Relaxed crystal structures

K2Au3Si4O8 (P6/mmm), relaxed in r2SCAN:
{"group": "P6/mmm", "cell": {"a": 5.31, "c": 12.651}, "sites": [["Au", "3f", 0.5, 0, 0], ["K", "2e", 0, 0, 0.1634], ["O", "6i", 0.5, 0, 0.3296], ["Si", "4h", "1/3", "2/3", 0.3728], ["O", "2d", "1/3", "2/3", 0.5]]}

TlSi2O4 (R-3m), relaxed in r2SCAN:
{"group": "R-3m", "cell": {"a": 5.265, "c": 34.234}, "sites": [["Tl", "6c", 0, 0, 0.166], ["Si", "6c", 0, 0, 0.2864], ["Si", "6c", 0, 0, 0.3805], ["O", "6c", 0, 0, 0.3334], ["O", "18h", 0.5001, 0.4999, 0.0628]]}

Cs2Au3Si4O8 (P6/mmm), relaxed in r2SCAN:
{"group": "P6/mmm", "cell": {"a": 5.311, "c": 14.363}, "sites": [["Au", "3f", 0.5, 0, 0], ["Cs", "2e", 0, 0, 0.1698], ["O", "6i", 0.5, 0, 0.3497], ["Si", "4h", "1/3", "2/3", 0.388], ["O", "2d", "1/3", "2/3", 0.5]]}

KBiSi2O4 (P-3m1), relaxed in r2SCAN:
{"group": "P-3m1", "cell": {"a": 5.29, "c": 13.195}, "sites": [["Bi", "2d", "1/3", "2/3", 0.0223], ["K", "2c", 0, 0, 0.1692], ["O", "6i", 0.5004, 0.4996, 0.3365], ["Si", "2d", "1/3", "2/3", 0.3772], ["Si", "2d", "1/3", "2/3", 0.6212], ["O", "2d", "1/3", "2/3", 0.4994]]}

CsPbSi2O4Cl (P-3m1), relaxed in r2SCAN:
{"group": "P-3m1", "cell": {"a": 5.306, "c": 18.221}, "sites": [["Pb", "2d", "1/3", "2/3", 0.0267], ["Cl", "2d", "1/3", "2/3", 0.2063], ["Cs", "2c", 0, 0, 0.1764], ["O", "6i", 0.5005, 0.4995, 0.3829], ["Si", "2d", "1/3", "2/3", 0.4108], ["Si", "2d", "1/3", "2/3", 0.5877], ["O", "2d", "1/3", "2/3", 0.4994]]}

K2Cu3Si4O8Te2 (P-3m1), relaxed in r2SCAN:
{"group": "P-3m1", "cell": {"a": 5.259, "c": 15.575}, "sites": [["Cu", "3e", 0.5, 0, 0], ["Te", "2d", "1/3", "2/3", 0.1262], ["K", "2c", 0, 0, 0.2258], ["O", "6i", 0.5003, 0.4997, 0.3595], ["Si", "2d", "1/3", "2/3", 0.3964], ["Si", "2d", "1/3", "2/3", 0.6026], ["O", "2d", "1/3", "2/3", 0.4996]]}

Na2Au3Si4O8 (P6/mmm), relaxed in r2SCAN:
{"group": "P6/mmm", "cell": {"a": 5.305, "c": 12.073}, "sites": [["Au", "3f", 0.5, 0, 0], ["Na", "2e", 0, 0, 0.1323], ["O", "6i", 0.5, 0, 0.3227], ["Si", "4h", "1/3", "2/3", 0.3665], ["O", "2d", "1/3", "2/3", 0.5]]}

K2Au3Si4O8 (P-1), relaxed in r2SCAN:
{"group": "P-1", "cell": {"a": 5.194, "b": 5.212, "c": 12.728, "alpha": 93.72, "beta": 78.26, "gamma": 119.98}, "sites": [["Au", "1a", 0, 0, 0], ["Au", "1d", 0.5, 0, 0], ["Au", "1c", 0, 0.5, 0], ["Si", "2i", 0.1973, 0.0862, 0.1769], ["Si", "2i", 0.4748, 0.7304, 0.2712], ["O", "2i", 0.3884, 0.4387, 0.1972], ["O", "2i", 0.8433, 0.9622, 0.2379], ["O", "2i", 0.3106, 0.9085, 0.2401], ["O", "2i", 0.3769, 0.645, 0.3947], ["K", "2i", 0.736, 0.3749, 0.3994]]}

K2Au3Si4O8 (Pmmm), relaxed in r2SCAN:
{"group": "Pmmm", "cell": {"a": 5.289, "b": 9.115, "c": 13.629}, "sites": [["Au", "2i", 0.2479, 0, 0], ["Au", "2m", 0, 0.2851, 0], ["Au", "2o", 0.5, 0.2595, 0], ["K", "2q", 0, 0, 0.2076], ["K", "2t", 0.5, 0.5, 0.159], ["Si", "4u", 0, 0.3334, 0.382], ["Si", "4v", 0.5, 0.1674, 0.3821], ["O", "2n", 0, 0.3335, 0.5], ["O", "2p", 0.5, 0.168, 0.5], ["O", "2s", 0.5, 0, 0.3408], ["O", "2r", 0, 0.5, 0.3403], ["O", "8A", 0.2487, 0.2488, 0.3406]]}
